Relaxed surfaces of ZnTa2O6 (P42/mnm)

Miller indices refer to the conventional cell with roughly a = 4.7 Å, c = 9.2 Å. A slab's termination, or an adsorbate's site, needn't be the most stable one. Unless it was free, the lattice is the bulk crystal's, which may come from another functional.

A (100) slab (24 O, 8 Ta and 4 Zn atoms), relaxed in r2SCAN:
36
Lattice="4.7391 0 0 0 9.1889 0 0 0 23.9452" pbc="T T F"
O 0.719 1.736 7.369
O 0.719 7.453 7.369
O 0.695 4.594 7.491
Zn 0.892 0 7.922
Ta 0.115 3.057 8.51
Ta 0.115 6.132 8.51
O 3.501 1.822 9.23
O 3.636 4.594 9.168
O 3.501 7.367 9.23
O 1.495 0 9.882
O 1.286 3.01 9.945
O 1.286 6.179 9.945
Ta 2.455 1.536 10.773
Zn 2.515 4.594 10.797
Ta 2.455 7.653 10.773
O 3.379 0 11.597
O 3.395 2.962 11.74
O 3.395 6.227 11.74
O 1.025 1.633 12.205
O 1.025 7.556 12.205
O 1.009 4.594 12.348
Zn 0.145 0 13.148
Ta 0.086 3.058 13.172
Ta 0.086 6.131 13.172
O 3.656 1.584 14
O 3.656 7.605 14
O 3.865 4.594 14.063
O 1.132 2.772 14.715
O 1.132 6.417 14.715
O 1.267 0 14.777
Ta 2.484 1.538 15.435
Ta 2.484 7.651 15.435
Zn 3.261 4.594 16.023
O 3.064 0 16.454
O 3.089 2.859 16.576
O 3.089 6.33 16.576

A (100) slab with OH added as an adsorbate (1 H, 49 O, 16 Ta and 8 Zn atoms, net moment 1 μB), relaxed in r2SCAN with the first 36 atoms held:
74
Lattice="-9.4783 0 0 -4.7391 -9.1889 0 0 0 23.9452" pbc="T T F"
O -8.759 -7.453 6.119
O -4.02 -7.453 6.119
O -8.759 -1.736 6.119
O -4.02 -1.736 6.119
O -8.784 -4.594 6.241
O -4.044 -4.594 6.241
Zn -8.587 0 6.672
Zn -3.848 0 6.672
Ta -9.363 -6.132 7.26
Ta -4.624 -6.132 7.26
Ta -9.363 -3.057 7.26
Ta -4.624 -3.057 7.26
O -10.581 -4.594 7.918
O -5.842 -4.594 7.918
O -10.716 -7.367 7.98
O -5.977 -7.367 7.98
O -5.977 -1.822 7.98
O -1.238 -1.822 7.98
O -7.983 0 8.632
O -3.244 0 8.632
O -8.192 -6.179 8.695
O -3.453 -6.179 8.695
O -8.192 -3.01 8.695
O -3.453 -3.01 8.695
Ta -11.762 -7.653 9.523
Ta -7.023 -7.653 9.523
Zn -11.703 -4.594 9.547
Zn -6.963 -4.594 9.547
Ta -7.023 -1.536 9.523
Ta -2.284 -1.536 9.523
O -6.099 0 10.347
O -1.36 0 10.347
O -10.823 -6.227 10.49
O -6.084 -6.227 10.49
O -10.823 -2.962 10.49
O -6.084 -2.962 10.49
O -13.192 -7.565 10.944
O -8.455 -7.57 10.943
O -8.459 -1.608 10.938
O -3.728 -1.633 10.984
O -8.459 -4.602 11.057
O -3.746 -4.564 11.108
Zn -14.09 -9.168 11.864
Ta -9.369 -6.131 11.893
Ta -4.61 -6.089 11.871
Ta -9.349 -3.061 11.898
Zn -4.633 -0.015 11.924
Ta -4.735 -2.968 12.012
O -10.534 -7.607 12.729
O -5.79 -7.601 12.763
O -10.329 -4.592 12.784
O -5.627 -4.608 12.801
O -1.017 -1.581 12.765
O -5.852 -1.68 12.922
O -8.327 -6.423 13.436
O -3.582 -6.4 13.44
O -8.228 -2.859 13.385
O -12.904 -9.181 13.475
O -3.519 -2.834 13.499
O -3.437 -0.017 13.5
Ta -6.979 -7.654 14.17
Ta -11.693 -7.603 14.167
Ta -2.226 -1.542 14.166
Ta -7.254 -1.451 14.427
Zn -6.142 -4.641 14.675
Zn -10.924 -4.539 14.705
O -6.412 -9.187 15.202
O -11.105 -9.113 15.205
O -6 -2.874 15.224
O -11.089 -6.271 15.282
O -6.422 -6.317 15.335
O -1.493 -2.808 15.343
H -9.277 -2.248 15.918
O -8.412 -1.795 15.879

A (100) slab with OH added as an adsorbate (1 H, 49 O, 16 Ta and 8 Zn atoms, net moment 1 μB), relaxed in r2SCAN with the first 36 atoms held:
74
Lattice="-9.4783 0 0 -4.7391 -9.1889 0 0 0 23.9452" pbc="T T F"
O -8.759 -7.453 6.119
O -4.02 -7.453 6.119
O -8.759 -1.736 6.119
O -4.02 -1.736 6.119
O -8.784 -4.594 6.241
O -4.044 -4.594 6.241
Zn -8.587 0 6.672
Zn -3.848 0 6.672
Ta -9.363 -6.132 7.26
Ta -4.624 -6.132 7.26
Ta -9.363 -3.057 7.26
Ta -4.624 -3.057 7.26
O -10.581 -4.594 7.918
O -5.842 -4.594 7.918
O -10.716 -7.367 7.98
O -5.977 -7.367 7.98
O -5.977 -1.822 7.98
O -1.238 -1.822 7.98
O -7.983 0 8.632
O -3.244 0 8.632
O -8.192 -6.179 8.695
O -3.453 -6.179 8.695
O -8.192 -3.01 8.695
O -3.453 -3.01 8.695
Ta -11.762 -7.653 9.523
Ta -7.023 -7.653 9.523
Zn -11.703 -4.594 9.547
Zn -6.963 -4.594 9.547
Ta -7.023 -1.536 9.523
Ta -2.284 -1.536 9.523
O -6.099 0 10.347
O -1.36 0 10.347
O -10.823 -6.227 10.49
O -6.084 -6.227 10.49
O -10.823 -2.962 10.49
O -6.084 -2.962 10.49
O -8.448 -7.548 10.948
O -8.451 -1.64 10.949
O -13.194 -7.561 10.952
O -3.711 -1.629 10.958
O -8.425 -4.592 11.106
O -3.735 -4.593 11.075
Zn -9.317 -9.171 11.871
Ta -9.404 -6.096 11.935
Ta -4.661 -6.124 11.901
Ta -9.411 -3.085 11.941
Ta -4.658 -3.06 11.909
Zn -9.329 -0.017 11.861
O -5.818 -7.598 12.748
O -10.364 -4.595 12.729
O -5.822 -1.588 12.747
O -10.543 -7.617 12.765
O -5.568 -4.596 12.837
O -1.073 -1.573 12.767
O -3.589 -6.424 13.44
O -12.943 -9.166 13.509
O -8.358 -6.433 13.479
O -3.604 -2.77 13.459
O -8.359 -2.75 13.481
O -3.466 -0.016 13.521
Ta -11.762 -7.689 14.146
Ta -6.987 -7.613 14.182
Ta -6.983 -1.584 14.187
Ta -2.275 -1.512 14.171
Zn -5.714 -4.589 14.933
O -6.425 -9.179 15.199
O -6.437 -0.005 15.199
O -6.325 -6.331 15.314
O -6.317 -2.864 15.302
Zn -11.71 -4.589 15.403
O -1.807 -2.838 15.421
O -11.346 -6.372 15.467
O -4.05 -4.796 15.974
H -4.135 -5.692 16.33

A (100) slab with OH added as an adsorbate (1 H, 49 O, 16 Ta and 8 Zn atoms, net moment 1 μB), relaxed in r2SCAN with the first 36 atoms held:
74
Lattice="-9.4783 0 0 -4.7391 -9.1889 0 0 0 23.9452" pbc="T T F"
O -8.759 -7.453 6.119
O -4.02 -7.453 6.119
O -8.759 -1.736 6.119
O -4.02 -1.736 6.119
O -8.784 -4.594 6.241
O -4.044 -4.594 6.241
Zn -8.587 0 6.672
Zn -3.848 0 6.672
Ta -9.363 -6.132 7.26
Ta -4.624 -6.132 7.26
Ta -9.363 -3.057 7.26
Ta -4.624 -3.057 7.26
O -10.581 -4.594 7.918
O -5.842 -4.594 7.918
O -10.716 -7.367 7.98
O -5.977 -7.367 7.98
O -5.977 -1.822 7.98
O -1.238 -1.822 7.98
O -7.983 0 8.632
O -3.244 0 8.632
O -8.192 -6.179 8.695
O -3.453 -6.179 8.695
O -8.192 -3.01 8.695
O -3.453 -3.01 8.695
Ta -11.762 -7.653 9.523
Ta -7.023 -7.653 9.523
Zn -11.703 -4.594 9.547
Zn -6.963 -4.594 9.547
Ta -7.023 -1.536 9.523
Ta -2.284 -1.536 9.523
O -6.099 0 10.347
O -1.36 0 10.347
O -10.823 -6.227 10.49
O -6.084 -6.227 10.49
O -10.823 -2.962 10.49
O -6.084 -2.962 10.49
O -13.2 -7.542 10.926
O -8.46 -1.647 10.926
O -8.459 -7.567 10.965
O -3.719 -1.622 10.965
O -8.467 -4.594 11.105
O -3.728 -4.594 11.105
Zn -9.382 0 11.758
Ta -9.405 -6.149 11.922
Ta -4.625 -6.124 11.937
Ta -9.364 -3.065 11.937
Ta -4.666 -3.04 11.922
Zn -4.666 0 11.961
O -5.8 -7.621 12.741
O -1.061 -1.568 12.742
O -10.576 -7.532 12.786
O -10.341 -4.582 12.825
O -5.602 -4.607 12.825
O -5.837 -1.657 12.786
O -7.976 0 13.145
O -3.59 -6.454 13.479
O -8.316 -6.395 13.46
O -3.577 -2.796 13.46
O -8.329 -2.734 13.479
O -3.45 -0.001 13.531
Ta -6.99 -7.639 14.155
Ta -2.251 -1.55 14.155
Ta -11.703 -7.663 14.299
Ta -6.964 -1.526 14.3
Zn -10.919 -4.566 14.756
Zn -6.182 -4.623 14.755
O -5.983 0 14.956
O -1.591 -0.001 15.159
O -6.362 -6.358 15.329
O -1.622 -2.831 15.33
H -9.352 -0.002 15.252
O -8.36 -0.001 15.256
O -11.086 -6.297 15.354
O -6.347 -2.892 15.354

A (100) slab (48 O, 16 Ta and 8 Zn atoms), relaxed in r2SCAN with the first 36 atoms held:
72
Lattice="-9.4783 0 0 -4.7391 -9.1889 0 0 0 23.9452" pbc="T T F"
O -8.759 -7.453 6.119
O -4.02 -7.453 6.119
O -8.759 -1.736 6.119
O -4.02 -1.736 6.119
O -8.784 -4.594 6.241
O -4.044 -4.594 6.241
Zn -8.587 0 6.672
Zn -3.848 0 6.672
Ta -9.363 -6.132 7.26
Ta -4.624 -6.132 7.26
Ta -9.363 -3.057 7.26
Ta -4.624 -3.057 7.26
O -10.581 -4.594 7.918
O -5.842 -4.594 7.918
O -10.716 -7.367 7.98
O -5.977 -7.367 7.98
O -5.977 -1.822 7.98
O -1.238 -1.822 7.98
O -7.983 0 8.632
O -3.244 0 8.632
O -8.192 -6.179 8.695
O -3.453 -6.179 8.695
O -8.192 -3.01 8.695
O -3.453 -3.01 8.695
Ta -11.762 -7.653 9.523
Ta -7.023 -7.653 9.523
Zn -11.703 -4.594 9.547
Zn -6.963 -4.594 9.547
Ta -7.023 -1.536 9.523
Ta -2.284 -1.536 9.523
O -6.099 0 10.347
O -1.36 0 10.347
O -10.823 -6.227 10.49
O -6.084 -6.227 10.49
O -10.823 -2.962 10.49
O -6.084 -2.962 10.49
O -13.193 -7.557 10.955
O -8.453 -7.557 10.955
O -8.454 -1.632 10.956
O -3.715 -1.632 10.956
O -8.468 -4.595 11.099
O -3.729 -4.595 11.099
Ta -9.392 -6.131 11.923
Ta -4.654 -6.131 11.923
Ta -9.392 -3.059 11.923
Ta -4.652 -3.059 11.923
Zn -9.332 0 11.899
Zn -4.594 -0.001 11.9
O -10.562 -7.605 12.751
O -5.823 -7.605 12.75
O -10.353 -4.595 12.813
O -5.615 -4.595 12.811
O -5.822 -1.585 12.751
O -1.083 -1.584 12.751
O -8.346 -6.418 13.465
O -3.608 -6.416 13.466
O -8.347 -2.773 13.466
O -3.607 -2.774 13.466
O -8.213 0 13.529
O -3.474 0 13.53
Ta -11.734 -7.651 14.185
Ta -6.992 -7.652 14.186
Ta -6.994 -1.538 14.186
Ta -2.254 -1.538 14.186
Zn -10.954 -4.595 14.773
Zn -6.219 -4.594 14.772
O -6.414 0 15.204
O -1.673 -0.001 15.204
O -11.131 -6.33 15.326
O -6.389 -6.33 15.325
O -6.389 -2.858 15.325
O -1.651 -2.86 15.326

A (100) slab (48 O, 16 Ta and 8 Zn atoms), relaxed in HSE06+D4 with the first 36 atoms held:
72
Lattice="-9.4783 0 0 -4.7391 -9.1889 0 0 0 23.9452" pbc="T T F"
O -8.759 -7.453 6.119
O -4.02 -7.453 6.119
O -8.759 -1.736 6.119
O -4.02 -1.736 6.119
O -8.784 -4.594 6.241
O -4.044 -4.594 6.241
Zn -8.587 0 6.672
Zn -3.848 0 6.672
Ta -9.363 -6.132 7.26
Ta -4.624 -6.132 7.26
Ta -9.363 -3.057 7.26
Ta -4.624 -3.057 7.26
O -10.581 -4.594 7.918
O -5.842 -4.594 7.918
O -10.716 -7.367 7.98
O -5.977 -7.367 7.98
O -5.977 -1.822 7.98
O -1.238 -1.822 7.98
O -7.983 0 8.632
O -3.244 0 8.632
O -8.192 -6.179 8.695
O -3.453 -6.179 8.695
O -8.192 -3.01 8.695
O -3.453 -3.01 8.695
Ta -11.762 -7.653 9.523
Ta -7.023 -7.653 9.523
Zn -11.703 -4.594 9.547
Zn -6.963 -4.594 9.547
Ta -7.023 -1.536 9.523
Ta -2.284 -1.536 9.523
O -6.099 0 10.347
O -1.36 0 10.347
O -10.823 -6.227 10.49
O -6.084 -6.227 10.49
O -10.823 -2.962 10.49
O -6.084 -2.962 10.49
O -13.191 -7.551 10.938
O -8.452 -7.551 10.938
O -8.452 -1.638 10.938
O -3.713 -1.638 10.938
O -8.478 -4.594 11.094
O -3.738 -4.594 11.094
Ta -9.392 -6.13 11.906
Ta -4.653 -6.13 11.906
Ta -9.392 -3.059 11.906
Ta -4.653 -3.059 11.906
Zn -9.322 0 11.879
Zn -4.582 0 11.879
O -10.556 -7.594 12.736
O -5.817 -7.594 12.736
O -5.817 -1.594 12.736
O -1.078 -1.594 12.736
O -10.337 -4.594 12.799
O -5.598 -4.594 12.799
O -8.341 -6.428 13.435
O -3.602 -6.428 13.435
O -8.341 -2.761 13.435
O -3.602 -2.761 13.435
O -8.198 0 13.508
O -3.459 0 13.508
Ta -11.73 -7.653 14.16
Ta -6.991 -7.653 14.16
Ta -6.991 -1.536 14.16
Ta -2.252 -1.536 14.16
Zn -10.96 -4.594 14.75
Zn -6.22 -4.594 14.75
O -6.402 0 15.166
O -1.663 0 15.166
O -11.149 -6.335 15.303
O -6.41 -6.335 15.303
O -6.41 -2.854 15.303
O -1.671 -2.854 15.303

A (100) slab with OH added as an adsorbate (1 H, 49 O, 16 Ta and 8 Zn atoms, net moment 1 μB), relaxed in HSE06+D4 with the first 36 atoms held:
74
Lattice="-9.4783 0 0 -4.7391 -9.1889 0 0 0 23.9452" pbc="T T F"
O -8.759 -7.453 6.119
O -4.02 -7.453 6.119
O -8.759 -1.736 6.119
O -4.02 -1.736 6.119
O -8.784 -4.594 6.241
O -4.044 -4.594 6.241
Zn -8.587 0 6.672
Zn -3.848 0 6.672
Ta -9.363 -6.132 7.26
Ta -4.624 -6.132 7.26
Ta -9.363 -3.057 7.26
Ta -4.624 -3.057 7.26
O -10.581 -4.594 7.918
O -5.842 -4.594 7.918
O -10.716 -7.367 7.98
O -5.977 -7.367 7.98
O -5.977 -1.822 7.98
O -1.238 -1.822 7.98
O -7.983 0 8.632
O -3.244 0 8.632
O -8.192 -6.179 8.695
O -3.453 -6.179 8.695
O -8.192 -3.01 8.695
O -3.453 -3.01 8.695
Ta -11.762 -7.653 9.523
Ta -7.023 -7.653 9.523
Zn -11.703 -4.594 9.547
Zn -6.963 -4.594 9.547
Ta -7.023 -1.536 9.523
Ta -2.284 -1.536 9.523
O -6.099 0 10.347
O -1.36 0 10.347
O -10.823 -6.227 10.49
O -6.084 -6.227 10.49
O -10.823 -2.962 10.49
O -6.084 -2.962 10.49
O -13.19 -7.557 10.929
O -8.453 -7.566 10.926
O -8.458 -1.611 10.92
O -8.47 -4.603 11.044
O -3.723 -1.639 10.968
O -3.755 -4.564 11.101
Zn -14.085 -9.167 11.842
Ta -9.366 -6.13 11.874
Ta -4.611 -6.088 11.858
Ta -9.346 -3.063 11.88
Zn -4.626 -0.015 11.907
Ta -4.732 -2.971 11.993
O -10.528 -7.592 12.714
O -5.782 -7.589 12.752
O -10.308 -4.59 12.772
O -5.608 -4.606 12.791
O -1.004 -1.595 12.753
O -5.843 -1.683 12.897
O -8.204 -2.858 13.344
O -8.317 -6.432 13.401
O -3.572 -6.407 13.41
O -12.893 -9.179 13.456
O -3.516 -2.823 13.471
O -3.422 -0.02 13.479
Ta -6.98 -7.663 14.145
Ta -11.689 -7.602 14.142
Ta -2.219 -1.546 14.142
Ta -7.24 -1.445 14.372
Zn -6.166 -4.671 14.649
Zn -10.933 -4.544 14.683
O -11.08 -9.119 15.149
O -5.983 -2.885 15.227
O -1.661 -0.006 15.163
O -11.103 -6.28 15.265
O -6.461 -6.341 15.329
O -1.504 -2.807 15.32
O -8.37 -1.809 15.829
H -9.239 -2.237 15.902
